Relaxed surfaces of Li4Tb3Sn4 (Immm)

Miller indices refer to the conventional cell with roughly a = 4.6 Å, b = 7.1 Å, c = 15.1 Å. A slab's termination, or an adsorbate's site, needn't be the most stable one. Unless it was free, the lattice is the bulk crystal's, which may come from another functional.

A (011) slab with H added as an adsorbate (1 H, 16 Li, 16 Sn and 12 Tb atoms), relaxed in RPBE with the first 30 atoms held:
45
Lattice="2.325 8.4549 0 -9.3001 0 0 0 0 26.7473" pbc="T T F"
Li -6.975 4.737 6.415
Li -2.325 4.737 6.415
Tb -6.975 8.329 6.788
Tb -2.325 8.329 6.788
Sn -6.975 1.994 6.859
Sn -2.325 1.994 6.859
Sn -4.65 6.143 7.452
Sn 0 6.143 7.452
Tb -4.65 3.088 8.798
Tb 0 3.088 8.798
Li -6.975 0.144 8.866
Li -2.325 0.144 8.866
Li -6.975 5.95 8.944
Li -2.325 5.95 8.944
Sn -4.65 0.076 10.243
Sn 0 0.076 10.243
Sn -6.975 3.935 10.822
Sn -2.325 3.935 10.822
Li -6.975 1.232 11.281
Li -2.325 1.232 11.281
Tb -4.65 6.35 11.264
Tb 0 6.35 11.264
Tb -4.65 2.86 12.983
Tb 0 2.86 12.983
Li -6.975 7.979 12.966
Li -2.325 7.979 12.966
Sn -6.975 5.276 13.425
Sn -2.325 5.276 13.425
Sn -6.975 0.679 14.004
Sn -2.325 0.679 14.004
Li -6.987 3.271 15.305
Li -2.329 3.275 15.303
Li 0.015 0.548 15.408
Li -4.651 0.615 15.378
Tb -4.668 6.11 15.415
Tb 0.003 6.124 15.459
Sn -4.656 3.073 16.78
Sn -0.011 3.067 16.811
Tb -2.334 0.882 17.42
Sn -2.394 7.21 17.363
H 0.458 7.2 17.371
Tb -6.979 0.923 17.452
Sn -6.866 7.161 17.565
Li -2.354 4.467 17.833
Li -6.954 4.407 17.865

A (011) slab with H added as an adsorbate (1 H, 16 Li, 16 Sn and 12 Tb atoms), relaxed in RPBE with the first 30 atoms held:
45
Lattice="2.325 8.4549 0 -9.3001 0 0 0 0 26.7473" pbc="T T F"
Li -6.975 4.737 6.415
Li -2.325 4.737 6.415
Tb -6.975 8.329 6.788
Tb -2.325 8.329 6.788
Sn -6.975 1.994 6.859
Sn -2.325 1.994 6.859
Sn -4.65 6.143 7.452
Sn 0 6.143 7.452
Tb -4.65 3.088 8.798
Tb 0 3.088 8.798
Li -6.975 0.144 8.866
Li -2.325 0.144 8.866
Li -6.975 5.95 8.944
Li -2.325 5.95 8.944
Sn -4.65 0.076 10.243
Sn 0 0.076 10.243
Sn -6.975 3.935 10.822
Sn -2.325 3.935 10.822
Li -6.975 1.232 11.281
Li -2.325 1.232 11.281
Tb -4.65 6.35 11.264
Tb 0 6.35 11.264
Tb -4.65 2.86 12.983
Tb 0 2.86 12.983
Li -6.975 7.979 12.966
Li -2.325 7.979 12.966
Sn -6.975 5.276 13.425
Sn -2.325 5.276 13.425
Sn -6.975 0.679 14.004
Sn -2.325 0.679 14.004
Li -6.959 3.258 15.308
Li -2.341 3.254 15.305
Li -4.65 0.629 15.398
Li -0.001 0.598 15.359
Tb -4.6 6.131 15.449
Tb -0.051 6.131 15.45
Sn -4.648 3.06 16.818
Sn 0 3.08 16.765
Sn -6.976 7.085 17.34
Tb -7.036 0.864 17.444
Tb -2.268 0.868 17.447
Sn -2.326 7.237 17.404
Li -2.322 4.472 17.828
Li -6.983 4.374 17.902
H 0.018 0.063 18.547

A (011) slab with H added as an adsorbate (1 H, 16 Li, 16 Sn and 12 Tb atoms), relaxed in RPBE with the first 30 atoms held:
45
Lattice="2.325 8.4549 0 -9.3001 0 0 0 0 26.7473" pbc="T T F"
Li -6.975 4.737 6.415
Li -2.325 4.737 6.415
Tb -6.975 8.329 6.788
Tb -2.325 8.329 6.788
Sn -6.975 1.994 6.859
Sn -2.325 1.994 6.859
Sn -4.65 6.143 7.452
Sn 0 6.143 7.452
Tb -4.65 3.088 8.798
Tb 0 3.088 8.798
Li -6.975 0.144 8.866
Li -2.325 0.144 8.866
Li -6.975 5.95 8.944
Li -2.325 5.95 8.944
Sn -4.65 0.076 10.243
Sn 0 0.076 10.243
Sn -6.975 3.935 10.822
Sn -2.325 3.935 10.822
Li -6.975 1.232 11.281
Li -2.325 1.232 11.281
Tb -4.65 6.35 11.264
Tb 0 6.35 11.264
Tb -4.65 2.86 12.983
Tb 0 2.86 12.983
Li -6.975 7.979 12.966
Li -2.325 7.979 12.966
Sn -6.975 5.276 13.425
Sn -2.325 5.276 13.425
Sn -6.975 0.679 14.004
Sn -2.325 0.679 14.004
Li -6.968 3.265 15.298
Li -2.317 3.257 15.311
Li -4.636 0.618 15.384
Li 0 0.629 15.386
Tb -0.046 6.112 15.435
Tb -4.619 6.122 15.466
Sn -4.639 3.072 16.796
Sn 0.013 3.068 16.801
Tb -6.945 0.903 17.411
Sn -6.99 7.146 17.357
Sn -2.319 7.202 17.374
Tb -2.288 0.849 17.46
Li -2.318 4.456 17.841
Li -6.966 4.407 17.863
H 1.75 8.212 18.763

A (011) slab with H added as an adsorbate (1 H, 16 Li, 16 Sn and 12 Tb atoms), relaxed in RPBE with the first 30 atoms held:
45
Lattice="2.325 8.4549 0 -9.3001 0 0 0 0 26.7473" pbc="T T F"
Li -6.975 4.737 6.415
Li -2.325 4.737 6.415
Tb -6.975 8.329 6.788
Tb -2.325 8.329 6.788
Sn -6.975 1.994 6.859
Sn -2.325 1.994 6.859
Sn -4.65 6.143 7.452
Sn 0 6.143 7.452
Tb -4.65 3.088 8.798
Tb 0 3.088 8.798
Li -6.975 0.144 8.866
Li -2.325 0.144 8.866
Li -6.975 5.95 8.944
Li -2.325 5.95 8.944
Sn -4.65 0.076 10.243
Sn 0 0.076 10.243
Sn -6.975 3.935 10.822
Sn -2.325 3.935 10.822
Li -6.975 1.232 11.281
Li -2.325 1.232 11.281
Tb -4.65 6.35 11.264
Tb 0 6.35 11.264
Tb -4.65 2.86 12.983
Tb 0 2.86 12.983
Li -6.975 7.979 12.966
Li -2.325 7.979 12.966
Sn -6.975 5.276 13.425
Sn -2.325 5.276 13.425
Sn -6.975 0.679 14.004
Sn -2.325 0.679 14.004
Li -6.964 3.269 15.296
Li -2.34 3.299 15.319
Li -4.651 0.618 15.434
Li 0 0.636 15.372
Tb -4.68 6.115 15.426
Tb 0.029 6.133 15.413
Sn -4.657 3.087 16.827
Sn 0.004 3.115 16.769
Tb -7.035 0.935 17.449
Tb -2.269 0.94 17.447
Sn -6.979 7.229 17.374
Sn -2.325 7.221 17.406
Li -6.988 4.493 17.817
Li -2.32 4.484 17.906
H -2.315 6.203 18.888

A (011) slab with H added as an adsorbate (1 H, 16 Li, 16 Sn and 12 Tb atoms), relaxed in RPBE with the first 30 atoms held:
45
Lattice="2.325 8.4549 0 -9.3001 0 0 0 0 26.7473" pbc="T T F"
Li -6.975 4.737 6.415
Li -2.325 4.737 6.415
Tb -6.975 8.329 6.788
Tb -2.325 8.329 6.788
Sn -6.975 1.994 6.859
Sn -2.325 1.994 6.859
Sn -4.65 6.143 7.452
Sn 0 6.143 7.452
Tb -4.65 3.088 8.798
Tb 0 3.088 8.798
Li -6.975 0.144 8.866
Li -2.325 0.144 8.866
Li -6.975 5.95 8.944
Li -2.325 5.95 8.944
Sn -4.65 0.076 10.243
Sn 0 0.076 10.243
Sn -6.975 3.935 10.822
Sn -2.325 3.935 10.822
Li -6.975 1.232 11.281
Li -2.325 1.232 11.281
Tb -4.65 6.35 11.264
Tb 0 6.35 11.264
Tb -4.65 2.86 12.983
Tb 0 2.86 12.983
Li -6.975 7.979 12.966
Li -2.325 7.979 12.966
Sn -6.975 5.276 13.425
Sn -2.325 5.276 13.425
Sn -6.975 0.679 14.004
Sn -2.325 0.679 14.004
Li -2.335 3.241 15.294
Li -6.978 3.27 15.292
Li -4.66 0.532 15.443
Li -0.017 0.613 15.385
Tb -4.664 6.125 15.448
Tb -0.006 6.114 15.459
H -1.139 7.817 16.379
Sn -4.653 3.054 16.797
Sn -0.01 3.075 16.771
Tb -7.029 0.935 17.443
Sn -6.967 7.215 17.391
Tb -2.327 0.882 17.488
Sn -2.443 7.184 17.685
Li -2.294 4.426 17.796
Li -6.991 4.478 17.825

A (121) slab with H added as an adsorbate (1 H, 12 Li, 12 Sn and 9 Tb atoms), relaxed in RPBE with the first 18 atoms held:
34
Lattice="8.7688 0 0 -3.3427 10.4386 0 0 0 22.6221" pbc="T T F"
Li 1.814 9.278 6.222
Sn 5.825 1.424 6.743
Sn 1.496 2.934 6.911
Li 7.598 3.486 6.861
Tb 0.962 6.043 7.319
Li 6.43 6.811 7.252
Sn 3.812 7.554 7.347
Tb 5.345 10.435 7.287
Li 3.306 1.08 7.817
Sn -0.567 8.788 7.783
Tb 4.3 4.151 7.855
Li 6.514 2.288 9.226
Sn -1.592 5.009 9.362
Tb 2.212 9.609 9.6
Sn 2.81 6.344 9.832
Li -1.014 10.296 10.014
Tb 1.233 3.502 10.061
Li 0.137 7.147 10.109
Sn 8.441 0.659 10.305
Tb 5.673 7.825 10.524
Sn 4.067 2.015 10.597
Li 4.667 4.674 10.936
Li -0.877 5.905 12.248
Tb 6.961 2.832 12.261
Sn -0.308 8.632 12.31
Tb 2.532 7.015 12.837
Sn 4.03 9.921 12.777
Tb 1.597 0.966 12.873
Li 4.671 0.313 13.116
Sn 1.008 4.112 13.141
Sn 5.379 5.502 13.405
Li 3.67 3.263 13.56
H 3.452 1.466 13.936
Li 6.029 8.135 13.863

A (121) slab with H added as an adsorbate (1 H, 12 Li, 12 Sn and 9 Tb atoms), relaxed in RPBE with the first 18 atoms held:
34
Lattice="8.7688 0 0 -3.3427 10.4386 0 0 0 22.6221" pbc="T T F"
Li 1.814 9.278 6.222
Sn 5.825 1.424 6.743
Sn 1.496 2.934 6.911
Li 7.598 3.486 6.861
Tb 0.962 6.043 7.319
Li 6.43 6.811 7.252
Sn 3.812 7.554 7.347
Tb 5.345 10.435 7.287
Li 3.306 1.08 7.817
Sn -0.567 8.788 7.783
Tb 4.3 4.151 7.855
Li 6.514 2.288 9.226
Sn -1.592 5.009 9.362
Tb 2.212 9.609 9.6
Sn 2.81 6.344 9.832
Li -1.014 10.296 10.014
Tb 1.233 3.502 10.061
Li 0.137 7.147 10.109
Sn 8.422 0.654 10.289
Tb 5.668 7.847 10.48
Sn 4.066 1.998 10.783
Li 4.75 4.769 11.015
H 4.696 6.399 12.06
Tb 6.959 2.799 12.253
Li -0.835 5.902 12.345
Sn -0.298 8.636 12.351
Tb 1.53 0.947 12.791
Tb 2.591 6.979 12.841
Sn 4.103 9.884 12.796
Li 4.816 0.169 12.887
Sn 0.991 4.043 13.213
Li 3.644 3.482 13.276
Sn 5.471 5.535 13.671
Li 6.124 8.187 13.951

A (121) slab (12 Li, 12 Sn and 9 Tb atoms), relaxed in RPBE with the first 18 atoms held:
33
Lattice="8.7688 0 0 -3.3427 10.4386 0 0 0 22.6221" pbc="T T F"
Li 1.814 9.278 6.222
Sn 5.825 1.424 6.743
Sn 1.496 2.934 6.911
Li 7.598 3.486 6.861
Tb 0.962 6.043 7.319
Li 6.43 6.811 7.252
Sn 3.812 7.554 7.347
Tb 5.345 10.435 7.287
Li 3.306 1.08 7.817
Sn -0.567 8.788 7.783
Tb 4.3 4.151 7.855
Li 6.514 2.288 9.226
Sn -1.592 5.009 9.362
Tb 2.212 9.609 9.6
Sn 2.81 6.344 9.832
Li -1.014 10.296 10.014
Tb 1.233 3.502 10.061
Li 0.137 7.147 10.109
Sn 8.42 0.66 10.292
Tb 5.683 7.822 10.535
Sn 4.063 1.994 10.776
Li 4.7 4.712 10.913
Tb 6.945 2.872 12.26
Li -0.822 5.938 12.319
Sn -0.289 8.663 12.341
Tb 1.507 0.961 12.799
Tb 2.553 7.007 12.84
Sn 4.098 9.877 12.779
Li 4.822 0.199 12.896
Sn 0.994 4.071 13.207
Li 3.661 3.514 13.316
Sn 5.42 5.584 13.379
Li 6.106 8.16 13.908
